Relaxed structures from a DFT study of Si at the coincidence interface of Rh(111) with β-Si3N4(0001)

They can include metastable forms and reference structures, such as a clean host or a free molecule. Learned potentials proposed many of the starting structures, and made any amorphous part.

A periodic cell (N96Rh124Si73), relaxed in r2SCAN with the first 67 atoms held:
293
Lattice="13.4368 0 0 -6.7184 11.6366 0 0 0 22.7301" pbc="T T T"
Rh 10.272 2.327 1.402
Rh 6.217 4.758 1.366
Rh -0.51 6.887 1.366
Rh 3.595 9.337 1.402
Rh -5.709 11.634 1.366
Rh -0.433 11.614 1.402
Rh -0.466 2.345 1.535
Rh 4.921 2.306 1.535
Rh 8.904 4.659 1.485
Rh 2.261 6.991 1.535
Rh -1.768 9.264 1.485
Rh 6.298 9.356 1.485
Rh 11.728 0.051 1.618
Rh 7.529 2.377 1.618
Rh 0.896 9.215 1.618
Rh 3.647 0.031 1.661
Rh 8.957 0.002 1.681
Rh 2.267 2.318 1.717
Rh -1.8 4.586 1.661
Rh 0.871 4.637 1.717
Rh 3.578 4.687 1.717
Rh -3.114 6.835 1.651
Rh 4.869 7.025 1.661
Rh 7.474 7.039 1.651
Rh -4.362 9.404 1.651
N 11.208 1.064 20.898
N 2.041 1.397 20.892
N 6.912 1.42 20.898
N 4.489 4.951 20.892
N 0.186 5.294 20.892
N 8.804 5.269 20.897
N -2.246 8.872 20.897
N 6.876 9.138 20.897
N 2.033 9.158 20.898
Si 5.164 1.6 20.961
Si -1.199 2.488 20.961
Si 9.484 3.67 20.998
Si -1.53 5.523 21.014
Si 5.545 6.323 21.014
Si 2.751 7.554 20.961
Si 5.152 9.348 20.998
Si -1.201 10.26 20.998
Si -4.018 11.432 21.014
N -2.229 3.908 21.07
N 4.496 7.736 21.07
N -2.269 11.634 21.07
N 2.239 3.881 22.198
N 8.957 0.002 22.286
Si 10.708 0.246 22.33
Si 7.87 1.396 22.33
Si 1.521 2.25 22.301
N -0.155 2.424 22.279
N 4.697 2.535 22.279
Si 4.01 4.075 22.301
Si 1.185 5.318 22.301
N 2.175 6.682 22.279
N -4.48 7.76 22.282
Si 1.574 10 22.33
N 9.006 2.753 22.417
Si 8.342 6.039 22.371
N 6.59 6.101 22.415
N -1.86 6.539 22.415
Si -2.683 8.087 22.371
Si 7.775 9.152 22.371
N 4.597 10.22 22.417
N -0.169 10.305 22.417
N -4.733 10.638 22.415
Rh 6.284 1.527 3.693
Rh 11.614 1.54 3.694
Rh 8.925 6.178 3.749
Rh -3.105 8.511 3.744
Rh 2.254 8.55 3.68
Rh 0.875 1.524 3.758
Rh 3.63 1.545 3.828
Rh 8.949 1.554 3.804
Rh -0.473 3.822 3.815
Rh 10.293 3.849 3.799
Rh 4.949 3.873 3.763
Rh 7.603 3.881 3.808
Rh -1.784 6.185 3.786
Rh 0.885 6.22 3.759
Rh 3.562 6.238 3.824
Rh 6.254 6.197 3.796
Rh -0.454 8.512 3.794
Rh 4.912 8.54 3.799
Rh 7.608 8.565 3.751
Rh 3.593 10.849 3.799
Rh -4.481 10.874 3.789
Rh -1.77 10.864 3.796
Rh 0.883 10.851 3.79
Rh 6.28 10.855 3.815
Rh 2.24 3.864 3.874
Rh 2.211 0.781 5.945
Rh -0.434 5.401 5.92
Rh 0.906 7.748 5.947
Rh 8.959 7.747 5.883
Rh -3.15 10.078 5.928
Rh 2.241 10.075 5.922
Rh 4.947 0.769 5.994
Rh 7.614 0.77 5.969
Rh 10.308 0.753 5.956
Rh 12.966 0.764 5.989
Rh 0.868 3.087 6.012
Rh 3.589 3.069 6.022
Rh 6.274 3.072 5.978
Rh 8.962 3.096 5.997
Rh 11.634 3.055 5.985
Rh 2.249 5.431 6.003
Rh 4.925 5.394 5.954
Rh 7.605 5.414 5.967
Rh 10.295 5.416 5.963
Rh -1.787 7.741 5.953
Rh 3.565 7.756 5.988
Rh 6.277 7.752 5.965
Rh -5.819 10.08 5.984
Rh -0.461 10.075 5.974
Rh 4.934 10.065 5.998
Rh 0.856 0 8.142
Rh 3.52 0.006 8.087
Rh -1.753 4.645 8.084
Rh 6.272 4.609 8.134
Rh 4.925 6.925 8.098
Rh -3.176 6.991 8.136
Rh -0.427 6.965 8.095
Rh 7.658 6.992 8.136
Rh -4.463 9.248 8.142
Rh 0.88 9.312 8.107
Rh 3.554 9.271 8.144
Rh 6.27 0.005 8.186
Rh 2.216 2.309 8.168
Rh 7.646 2.34 8.189
Rh 10.331 2.273 8.166
Rh 0.898 4.645 8.153
Rh 3.59 4.628 8.161
Rh 8.995 4.654 8.183
Rh -1.807 9.327 8.159
Rh 6.273 9.257 8.185
Rh 2.216 11.599 8.161
Rh 4.921 11.555 8.227
Rh -0.44 2.309 8.279
Rh 4.922 2.319 8.279
Rh 2.241 6.942 8.261
Si -0.441 8.443 10.026
Rh -1.816 6.248 10.176
Rh 6.351 6.175 10.184
Rh -4.551 10.779 10.198
Rh 9.001 1.517 10.312
Rh 10.465 3.826 10.3
Rh 2.233 3.874 10.298
Rh 4.812 8.379 10.295
Rh 2.108 8.526 10.341
Rh -1.949 11.052 10.276
Rh 11.616 1.378 10.378
Rh 6.423 1.549 10.359
Rh 7.686 3.869 10.427
Rh 3.504 10.762 10.351
Rh 0.91 1.458 10.517
Rh 3.522 1.718 10.506
Rh -0.3 3.84 10.514
Rh 4.99 3.928 10.53
Rh 3.463 6.078 10.527
Rh 9 6.212 10.463
Rh 0.781 6.251 10.53
Rh 7.582 8.484 10.478
Rh -2.968 8.556 10.465
Rh 0.595 10.625 10.545
Rh 6.244 10.761 10.487
N 2.076 1.383 12.273
Si 9.301 3.742 12.333
N 4.492 5.015 12.276
N 0.13 5.283 12.281
N 8.675 5.339 12.308
Si -1.594 5.584 12.326
Si 5.61 6.36 12.315
N 6.961 9.306 12.278
Si 5.243 9.5 12.334
Si -1.097 10.16 12.344
Si -4.007 11.388 12.316
N 11.244 1.23 12.396
N 6.775 1.421 12.389
Si 5.083 1.618 12.355
Si -1.189 2.602 12.368
N 11.076 3.967 12.384
Si 2.829 7.537 12.369
N 4.601 7.837 12.384
N -2.174 8.835 12.362
N 2.199 9.133 12.378
N -2.229 11.556 12.372
N 8.963 0.036 13.619
N 2.236 3.905 13.583
Si 10.703 0.268 13.683
Si 7.88 1.418 13.679
Si 1.559 2.299 13.675
Si 3.961 4.117 13.68
Si 1.187 5.293 13.674
Si 8.245 6.21 13.725
N -4.482 7.801 13.674
Si -2.74 7.991 13.72
Si 7.94 9.216 13.709
Si 1.587 10.043 13.685
N -0.172 2.531 13.772
N 4.63 2.505 13.773
N 8.874 2.864 13.752
N -2.041 6.392 13.787
N 6.52 6.364 13.786
N 2.245 6.691 13.764
N -0.155 10.191 13.79
N 4.73 10.314 13.761
N -4.487 10.613 13.784
N 2.011 1.442 15.15
N 0.221 5.334 15.149
N 4.491 0.022 15.157
N 11.201 1.066 15.174
N 6.934 1.447 15.168
Si 5.192 1.635 15.183
Si -1.198 2.479 15.187
Si 9.435 3.713 15.178
N -2.245 3.896 15.153
N 4.481 4.934 15.153
N 8.729 5.324 15.17
Si -1.533 5.509 15.191
Si 5.509 6.364 15.195
Si 2.724 7.593 15.187
N 4.474 7.788 15.154
N -2.229 8.815 15.19
N 2.032 9.2 15.172
N 6.941 9.214 15.161
Si 5.192 9.402 15.18
Si -1.188 10.229 15.194
Si -3.977 11.476 15.195
N 8.958 0.019 16.593
Si 10.704 0.21 16.601
Si 7.918 1.436 16.597
Si 1.531 2.286 16.595
N -0.22 2.461 16.624
N 4.712 2.484 16.622
N 8.942 2.869 16.623
N 2.238 3.897 16.579
Si 3.987 4.088 16.595
Si 1.197 5.316 16.593
Si 8.248 6.167 16.614
N 6.493 6.339 16.636
N -2.006 6.359 16.639
N 2.224 6.745 16.619
N -4.48 7.776 16.612
Si -2.731 7.966 16.617
Si 7.919 9.195 16.605
Si 1.534 10.047 16.604
N -0.217 10.217 16.642
N 4.715 10.243 16.629
N -4.492 10.627 16.632
N 11.212 1.038 18.049
N 2.001 1.421 18.04
N 6.942 1.453 18.045
N 4.497 4.92 18.043
N 0.218 5.332 18.04
N 2.003 9.184 18.048
N 6.936 9.208 18.049
N 4.476 0.01 18.089
Si 5.188 1.62 18.061
Si -1.202 2.472 18.064
Si 9.45 3.699 18.074
N -2.24 3.892 18.088
N 8.722 5.3 18.053
Si -1.534 5.504 18.086
Si 5.522 6.351 18.088
Si 2.731 7.58 18.063
N 4.48 7.769 18.087
N -2.224 8.801 18.061
Si 5.185 9.378 18.074
Si -1.2 10.231 18.082
Si -3.991 11.454 18.086
N 8.957 0.007 19.509
Si 10.706 0.189 19.48
Si 7.924 1.43 19.479
Si 1.524 2.274 19.477
N -0.225 2.458 19.496
N 4.708 2.465 19.496
N 8.962 2.849 19.523
N 2.239 3.886 19.491
Si 3.992 4.071 19.476
Si 1.2 5.311 19.475
Si 8.257 6.151 19.496
N 6.508 6.324 19.535
N -2.008 6.362 19.535
N 2.234 6.734 19.493
N -4.481 7.764 19.517
Si -2.734 7.963 19.496
Si 7.909 9.177 19.491
Si 1.524 10.038 19.483
N -0.224 10.227 19.53
N 4.698 10.218 19.526
N -4.504 10.606 19.532

A periodic cell (N96Rh124Si73), relaxed in r2SCAN with the first 67 atoms held:
293
Lattice="13.4368 0 0 -6.7184 11.6366 0 0 0 22.7301" pbc="T T T"
Rh 10.272 2.327 1.402
Rh 6.217 4.758 1.366
Rh -0.51 6.887 1.366
Rh 3.595 9.337 1.402
Rh -5.709 11.634 1.366
Rh -0.433 11.614 1.402
Rh -0.466 2.345 1.535
Rh 4.921 2.306 1.535
Rh 8.904 4.659 1.485
Rh 2.261 6.991 1.535
Rh -1.768 9.264 1.485
Rh 6.298 9.356 1.485
Rh 11.728 0.051 1.618
Rh 7.529 2.377 1.618
Rh 0.896 9.215 1.618
Rh 3.647 0.031 1.661
Rh 8.957 0.002 1.681
Rh 2.267 2.318 1.717
Rh -1.8 4.586 1.661
Rh 0.871 4.637 1.717
Rh 3.578 4.687 1.717
Rh -3.114 6.835 1.651
Rh 4.869 7.025 1.661
Rh 7.474 7.039 1.651
Rh -4.362 9.404 1.651
N 11.208 1.064 20.898
N 2.041 1.397 20.892
N 6.912 1.42 20.898
N 4.489 4.951 20.892
N 0.186 5.294 20.892
N 8.804 5.269 20.897
N -2.246 8.872 20.897
N 6.876 9.138 20.897
N 2.033 9.158 20.898
Si 5.164 1.6 20.961
Si -1.199 2.488 20.961
Si 9.484 3.67 20.998
Si -1.53 5.523 21.014
Si 5.545 6.323 21.014
Si 2.751 7.554 20.961
Si 5.152 9.348 20.998
Si -1.201 10.26 20.998
Si -4.018 11.432 21.014
N -2.229 3.908 21.07
N 4.496 7.736 21.07
N -2.269 11.634 21.07
N 2.239 3.881 22.198
N 8.957 0.002 22.286
Si 10.708 0.246 22.33
Si 7.87 1.396 22.33
Si 1.521 2.25 22.301
N -0.155 2.424 22.279
N 4.697 2.535 22.279
Si 4.01 4.075 22.301
Si 1.185 5.318 22.301
N 2.175 6.682 22.279
N -4.48 7.76 22.282
Si 1.574 10 22.33
N 9.006 2.753 22.417
Si 8.342 6.039 22.371
N 6.59 6.101 22.415
N -1.86 6.539 22.415
Si -2.683 8.087 22.371
Si 7.775 9.152 22.371
N 4.597 10.22 22.417
N -0.169 10.305 22.417
N -4.733 10.638 22.415
Rh 6.289 1.532 3.689
Rh 11.626 1.554 3.684
Rh -3.102 8.517 3.749
Rh 2.257 8.558 3.685
Rh 0.886 1.535 3.763
Rh 3.633 1.553 3.82
Rh 8.959 1.565 3.791
Rh -0.466 3.84 3.827
Rh 4.955 3.88 3.765
Rh 7.609 3.887 3.809
Rh 10.3 3.86 3.803
Rh -1.781 6.19 3.791
Rh 0.886 6.223 3.762
Rh 3.565 6.246 3.828
Rh 6.257 6.202 3.796
Rh 8.928 6.184 3.752
Rh -0.454 8.516 3.793
Rh 4.915 8.55 3.797
Rh 7.613 8.57 3.752
Rh -4.47 10.876 3.793
Rh -1.77 10.862 3.79
Rh 0.887 10.852 3.795
Rh 3.597 10.855 3.795
Rh 6.291 10.866 3.805
Rh 2.248 3.879 3.879
Rh 4.945 0.79 5.946
Rh 7.628 0.787 5.948
Rh 10.337 0.778 5.916
Rh -4.475 7.757 5.886
Rh 0.911 7.75 5.935
Rh 2.229 10.082 5.949
Rh 2.229 0.789 5.951
Rh 12.984 0.782 5.977
Rh 0.883 3.108 6.016
Rh 3.6 3.082 6.023
Rh 6.283 3.082 5.99
Rh 8.971 3.107 5.999
Rh 11.652 3.082 5.992
Rh -0.425 5.435 5.954
Rh 2.259 5.449 6.019
Rh 4.929 5.408 5.956
Rh 7.608 5.425 5.968
Rh 10.298 5.43 5.969
Rh -1.778 7.75 5.966
Rh 3.569 7.776 5.99
Rh 6.279 7.763 5.965
Rh -5.814 10.094 5.972
Rh -3.125 10.08 5.966
Rh -0.457 10.082 5.976
Rh 4.937 10.077 5.987
Rh 0.885 0.011 8.135
Rh 3.571 0.032 8.098
Rh 6.277 0.037 8.123
Rh 8.986 0.006 8.112
Rh 6.278 4.623 8.14
Rh -1.741 4.67 8.104
Rh 4.923 6.941 8.101
Rh -3.166 7 8.137
Rh -0.413 6.997 8.128
Rh 7.658 7.001 8.136
Rh -4.469 9.26 8.136
Rh 0.852 9.301 8.146
Rh 2.241 2.324 8.17
Rh 10.356 2.305 8.15
Rh 7.661 2.368 8.215
Rh 3.598 4.642 8.165
Rh 0.911 4.675 8.175
Rh 8.999 4.666 8.183
Rh -1.815 9.33 8.184
Rh 3.562 9.293 8.157
Rh 6.273 9.271 8.181
Rh 4.962 11.592 8.179
Rh -0.412 2.33 8.273
Rh 4.941 2.33 8.283
Rh 2.232 6.98 8.28
Si 0.929 10.917 10.002
Rh 6.34 6.192 10.188
Rh -1.802 6.284 10.191
Rh -4.498 10.806 10.181
Rh 9.05 1.523 10.338
Rh 2.255 3.87 10.301
Rh 10.479 3.85 10.297
Rh 4.809 8.406 10.294
Rh 3.598 10.841 10.322
Rh -1.794 10.99 10.311
Rh 11.681 1.414 10.358
Rh 6.485 1.507 10.38
Rh 2.101 8.732 10.373
Rh 0.953 1.478 10.505
Rh 3.571 1.686 10.496
Rh -0.282 3.845 10.528
Rh 4.999 3.922 10.522
Rh 7.697 3.881 10.458
Rh 3.492 6.085 10.51
Rh 0.828 6.25 10.523
Rh 8.994 6.201 10.462
Rh 7.597 8.495 10.47
Rh -3.15 8.554 10.461
Rh -0.497 8.644 10.464
Rh 6.294 10.778 10.453
N 2.06 1.366 12.285
Si 9.301 3.692 12.334
N 4.483 4.986 12.279
N 0.132 5.276 12.278
N 8.621 5.275 12.288
Si -1.593 5.561 12.32
Si 5.581 6.343 12.314
N -2.238 8.713 12.315
N 6.95 9.278 12.285
Si 5.236 9.479 12.325
Si -4.04 11.376 12.317
N 11.21 1.218 12.383
N 6.746 1.435 12.42
Si 5.064 1.585 12.366
Si -1.207 2.585 12.37
N 11.067 3.954 12.385
Si 2.791 7.482 12.353
N 4.569 7.817 12.376
N 2.117 9.037 12.407
Si -1.215 10.074 12.371
N -2.257 11.514 12.388
N 8.935 0 13.608
N 2.22 3.878 13.589
Si 10.68 0.245 13.671
Si 7.861 1.393 13.686
Si 1.542 2.277 13.68
Si 3.944 4.092 13.683
Si 1.176 5.265 13.68
Si 8.21 6.16 13.714
N 8.927 7.751 13.678
Si -2.776 7.914 13.735
Si 7.922 9.181 13.713
Si 1.559 10.006 13.679
N -0.191 2.506 13.771
N 4.6 2.476 13.781
N 8.873 2.828 13.762
N -2.053 6.346 13.792
N 6.494 6.343 13.783
N 2.246 6.644 13.771
N -0.196 10.156 13.75
N 4.711 10.292 13.75
N -4.495 10.577 13.784
N 4.475 -0.001 15.16
N 11.183 1.041 15.166
N 1.992 1.415 15.152
N 6.919 1.422 15.177
Si 5.176 1.615 15.188
Si -1.214 2.452 15.187
Si 9.424 3.685 15.181
N 11.179 3.868 15.161
N 4.47 4.912 15.154
N 0.209 5.308 15.154
N 8.708 5.293 15.164
Si -1.542 5.475 15.201
Si 5.49 6.345 15.195
Si 2.71 7.569 15.181
N 4.458 7.77 15.153
N -2.248 8.786 15.172
N 2.003 9.174 15.168
N 6.926 9.194 15.164
Si 5.177 9.383 15.176
Si -1.208 10.207 15.185
Si -3.994 11.452 15.195
N 8.946 0.001 16.591
Si 10.692 0.193 16.599
Si 7.907 1.418 16.603
Si 1.519 2.268 16.596
N -0.232 2.441 16.621
N 4.701 2.467 16.626
N 8.932 2.85 16.63
N 2.228 3.879 16.581
Si 3.977 4.071 16.598
Si 1.189 5.299 16.596
Si 8.236 6.148 16.608
N -2.016 6.341 16.639
N 6.482 6.325 16.632
N 2.215 6.728 16.621
N 8.946 7.758 16.608
Si -2.743 7.947 16.616
Si 7.907 9.178 16.607
Si 1.522 10.029 16.6
N -0.231 10.197 16.627
N 4.704 10.227 16.626
N -4.501 10.608 16.635
N 11.204 1.027 18.045
N 1.994 1.409 18.04
N 4.49 4.909 18.042
N 0.212 5.322 18.043
N 8.714 5.29 18.049
N 1.994 9.172 18.045
N 4.47 -0.001 18.088
N 6.934 1.44 18.05
Si 5.181 1.609 18.065
Si -1.209 2.461 18.063
Si 9.443 3.688 18.075
N 11.19 3.882 18.089
Si -1.54 5.493 18.09
Si 5.515 6.34 18.087
Si 2.724 7.569 18.061
N 4.473 7.758 18.086
N -2.231 8.79 18.054
N 6.929 9.197 18.051
Si 5.178 9.368 18.074
Si -1.207 10.221 18.077
Si -3.998 11.442 18.086
N 8.954 0.001 19.509
Si 10.703 0.184 19.482
Si 7.922 1.425 19.482
Si 1.52 2.269 19.476
N -0.229 2.452 19.493
N 4.704 2.46 19.497
N 8.958 2.844 19.526
N 2.236 3.88 19.49
Si 3.988 4.067 19.478
Si 1.198 5.305 19.476
Si 8.254 6.145 19.493
N 6.505 6.319 19.532
N -2.012 6.358 19.535
N 2.231 6.729 19.494
N 8.953 7.759 19.515
Si -2.737 7.96 19.496
Si 7.906 9.172 19.492
Si 1.52 10.032 19.481
N -0.228 10.22 19.524
N 4.695 10.213 19.525
N -4.506 10.6 19.533

A periodic cell (N96Rh124Si73), relaxed in r2SCAN with the first 67 atoms held:
293
Lattice="13.4368 0 0 -6.7184 11.6366 0 0 0 22.7301" pbc="T T T"
Rh 10.272 2.327 1.402
Rh 6.217 4.758 1.366
Rh -0.51 6.887 1.366
Rh 3.595 9.337 1.402
Rh -5.709 11.634 1.366
Rh -0.433 11.614 1.402
Rh -0.466 2.345 1.535
Rh 4.921 2.306 1.535
Rh 8.904 4.659 1.485
Rh 2.261 6.991 1.535
Rh -1.768 9.264 1.485
Rh 6.298 9.356 1.485
Rh 11.728 0.051 1.618
Rh 7.529 2.377 1.618
Rh 0.896 9.215 1.618
Rh 3.647 0.031 1.661
Rh 8.957 0.002 1.681
Rh 2.267 2.318 1.717
Rh -1.8 4.586 1.661
Rh 0.871 4.637 1.717
Rh 3.578 4.687 1.717
Rh -3.114 6.835 1.651
Rh 4.869 7.025 1.661
Rh 7.474 7.039 1.651
Rh -4.362 9.404 1.651
N 11.208 1.064 20.898
N 2.041 1.397 20.892
N 6.912 1.42 20.898
N 4.489 4.951 20.892
N 0.186 5.294 20.892
N 8.804 5.269 20.897
N -2.246 8.872 20.897
N 6.876 9.138 20.897
N 2.033 9.158 20.898
Si 5.164 1.6 20.961
Si -1.199 2.488 20.961
Si 9.484 3.67 20.998
Si -1.53 5.523 21.014
Si 5.545 6.323 21.014
Si 2.751 7.554 20.961
Si 5.152 9.348 20.998
Si -1.201 10.26 20.998
Si -4.018 11.432 21.014
N -2.229 3.908 21.07
N 4.496 7.736 21.07
N -2.269 11.634 21.07
N 2.239 3.881 22.198
N 8.957 0.002 22.286
Si 10.708 0.246 22.33
Si 7.87 1.396 22.33
Si 1.521 2.25 22.301
N -0.155 2.424 22.279
N 4.697 2.535 22.279
Si 4.01 4.075 22.301
Si 1.185 5.318 22.301
N 2.175 6.682 22.279
N -4.48 7.76 22.282
Si 1.574 10 22.33
N 9.006 2.753 22.417
Si 8.342 6.039 22.371
N 6.59 6.101 22.415
N -1.86 6.539 22.415
Si -2.683 8.087 22.371
Si 7.775 9.152 22.371
N 4.597 10.22 22.417
N -0.169 10.305 22.417
N -4.733 10.638 22.415
Rh 6.293 1.522 3.686
Rh 11.621 1.544 3.691
Rh -3.103 8.507 3.747
Rh 2.254 8.554 3.69
Rh 7.611 8.567 3.75
Rh 0.88 1.526 3.756
Rh 3.636 1.546 3.815
Rh 8.962 1.556 3.796
Rh -0.475 3.837 3.815
Rh 4.962 3.878 3.752
Rh 7.614 3.883 3.801
Rh 10.303 3.853 3.801
Rh -1.778 6.19 3.791
Rh 0.891 6.22 3.765
Rh 3.565 6.245 3.824
Rh 6.258 6.203 3.793
Rh 8.931 6.179 3.751
Rh -0.445 8.511 3.805
Rh 4.914 8.546 3.8
Rh 0.891 10.846 3.796
Rh -4.476 10.874 3.786
Rh -1.767 10.857 3.794
Rh 3.599 10.851 3.802
Rh 6.285 10.859 3.811
Rh 2.249 3.874 3.866
Rh 2.227 0.785 5.934
Rh 7.636 0.78 5.95
Rh 6.304 3.083 5.946
Rh 4.929 5.4 5.947
Rh 8.958 7.741 5.886
Rh -3.128 10.055 5.933
Rh 4.965 0.774 5.968
Rh 10.321 0.755 5.956
Rh 12.986 0.769 5.987
Rh 0.866 3.108 5.971
Rh 3.609 3.078 5.985
Rh 8.983 3.105 5.991
Rh 11.652 3.068 5.993
Rh -0.428 5.435 5.951
Rh 2.253 5.438 5.996
Rh 7.616 5.42 5.961
Rh 10.303 5.423 5.966
Rh -1.782 7.745 5.97
Rh 0.908 7.76 5.981
Rh 3.573 7.764 5.992
Rh 6.28 7.753 5.969
Rh -5.812 10.085 5.971
Rh -0.455 10.074 5.986
Rh 2.233 10.071 5.96
Rh 4.938 10.067 5.999
Rh 6.312 0.012 8.142
Rh 2.234 2.325 8.118
Rh 6.284 4.611 8.121
Rh -1.741 4.656 8.104
Rh 4.93 6.917 8.101
Rh -3.171 6.994 8.137
Rh -0.418 6.987 8.145
Rh 7.655 6.985 8.142
Rh -4.466 9.249 8.122
Rh -3.166 11.632 8.056
Rh 2.26 11.621 8.145
Rh 4.997 2.34 8.205
Rh 10.363 2.297 8.159
Rh 7.688 2.368 8.185
Rh 0.906 4.65 8.151
Rh 3.598 4.637 8.15
Rh 9.002 4.657 8.189
Rh -1.817 9.329 8.183
Rh 0.85 9.297 8.185
Rh 3.557 9.269 8.162
Rh 6.277 9.258 8.185
Rh -5.838 11.623 8.151
Rh 4.96 11.567 8.214
Rh -0.413 2.31 8.268
Rh 2.241 6.942 8.273
Si 3.535 1.667 9.97
Rh 6.311 6.138 10.191
Rh -1.818 6.263 10.182
Rh -4.502 10.767 10.196
Rh 9.073 1.532 10.337
Rh 6.532 1.558 10.349
Rh 2.248 3.841 10.278
Rh 10.503 3.834 10.305
Rh 4.814 8.364 10.292
Rh 0.861 10.848 10.33
Rh 3.601 10.775 10.349
Rh -1.884 11.179 10.279
Rh 11.675 1.389 10.372
Rh 8.989 6.196 10.449
Rh 2.121 8.57 10.359
Rh 1.131 1.467 10.506
Rh -0.262 3.763 10.542
Rh 7.693 3.887 10.476
Rh 3.537 6.001 10.542
Rh 0.819 6.183 10.501
Rh 7.596 8.47 10.457
Rh -3.145 8.552 10.466
Rh -0.519 8.57 10.451
Rh 6.31 10.766 10.494
Rh 4.853 3.563 10.707
N 4.45 0.051 12.327
Si 9.301 3.704 12.335
N 4.466 4.969 12.305
N 0.134 5.259 12.274
N 8.614 5.283 12.28
Si -1.585 5.571 12.315
Si 5.58 6.318 12.321
N -2.182 8.819 12.285
N 6.95 9.319 12.265
Si 5.225 9.484 12.323
Si -1.171 10.227 12.304
Si -4.051 11.436 12.34
N 11.236 1.22 12.392
N 1.893 1.309 12.406
N 6.784 1.427 12.395
Si 5.117 1.746 12.37
Si -1.215 2.606 12.401
N 11.062 3.969 12.393
Si 2.812 7.488 12.358
N 4.585 7.81 12.378
N 2.143 9.062 12.382
N 8.95 0.012 13.608
N 2.203 3.874 13.625
N 8.946 7.775 13.639
Si 10.691 0.255 13.68
Si 7.876 1.401 13.69
Si 1.491 2.276 13.729
Si 3.92 4.11 13.721
Si 1.172 5.268 13.683
Si 8.219 6.184 13.705
Si -2.746 7.971 13.695
Si 7.937 9.206 13.695
Si 1.557 10.022 13.66
N -0.196 10.213 13.733
N 4.621 2.519 13.826
N -0.225 2.562 13.813
N 8.876 2.843 13.765
N 6.498 6.35 13.787
N -2.039 6.386 13.771
N 2.241 6.656 13.766
N 4.714 10.299 13.753
N -4.443 10.568 13.791
N 4.478 0.017 15.161
N 11.18 1.058 15.176
N 1.979 1.419 15.186
N 6.925 1.432 15.176
Si 5.181 1.627 15.205
Si -1.234 2.484 15.213
Si 9.416 3.708 15.185
N 11.164 3.902 15.173
N 4.456 4.94 15.179
N 0.203 5.332 15.155
N 8.709 5.317 15.158
Si -1.546 5.506 15.192
Si 5.491 6.36 15.202
Si 2.707 7.581 15.178
N 4.458 7.785 15.153
N -2.235 8.804 15.16
N 1.993 9.184 15.155
N 6.936 9.209 15.151
Si 5.184 9.394 15.174
Si -1.203 10.229 15.171
Si -3.989 11.464 15.204
N 8.947 0.008 16.592
Si 10.693 0.201 16.603
Si 7.909 1.426 16.603
Si 1.512 2.278 16.617
N -0.24 2.461 16.639
N 4.704 2.481 16.64
N 8.927 2.864 16.63
N 2.223 3.889 16.596
Si 3.973 4.083 16.613
Si 1.185 5.311 16.596
Si 8.237 6.164 16.606
N 6.484 6.339 16.637
N -2.017 6.36 16.637
N 2.212 6.74 16.618
N -4.488 7.772 16.597
Si -2.739 7.965 16.604
Si 7.911 9.189 16.601
Si 1.519 10.037 16.593
N -0.232 10.21 16.621
N 4.709 10.236 16.625
N -4.495 10.614 16.64
N 0.209 5.332 18.043
N 8.714 5.3 18.047
N 1.993 9.18 18.04
N 6.931 9.203 18.047
N 4.47 0.007 18.092
N 11.201 1.034 18.051
N 1.99 1.413 18.053
N 6.935 1.444 18.051
Si 5.182 1.616 18.071
Si -1.215 2.471 18.075
Si 9.44 3.698 18.076
N 11.186 3.892 18.095
N 4.49 4.918 18.053
Si -1.543 5.504 18.086
Si 5.516 6.348 18.09
Si 2.723 7.576 18.059
N 4.473 7.765 18.087
N -2.231 8.799 18.05
Si 5.18 9.374 18.072
Si -1.207 10.229 18.073
Si -3.998 11.448 18.091
N 8.954 0.003 19.511
Si 10.702 0.185 19.483
Si 7.922 1.427 19.481
Si 1.519 2.273 19.483
N -0.23 2.458 19.499
N 4.703 2.464 19.502
N 8.956 2.848 19.525
N 2.234 3.884 19.496
Si 3.987 4.069 19.482
Si 1.197 5.311 19.475
Si 8.255 6.15 19.493
N 6.506 6.324 19.534
N -2.012 6.363 19.536
N 2.231 6.734 19.493
N -4.483 7.763 19.513
Si -2.736 7.965 19.492
Si 7.905 9.175 19.49
Si 1.519 10.034 19.479
N -0.228 10.222 19.523
N 4.696 10.215 19.525
N -4.506 10.601 19.535
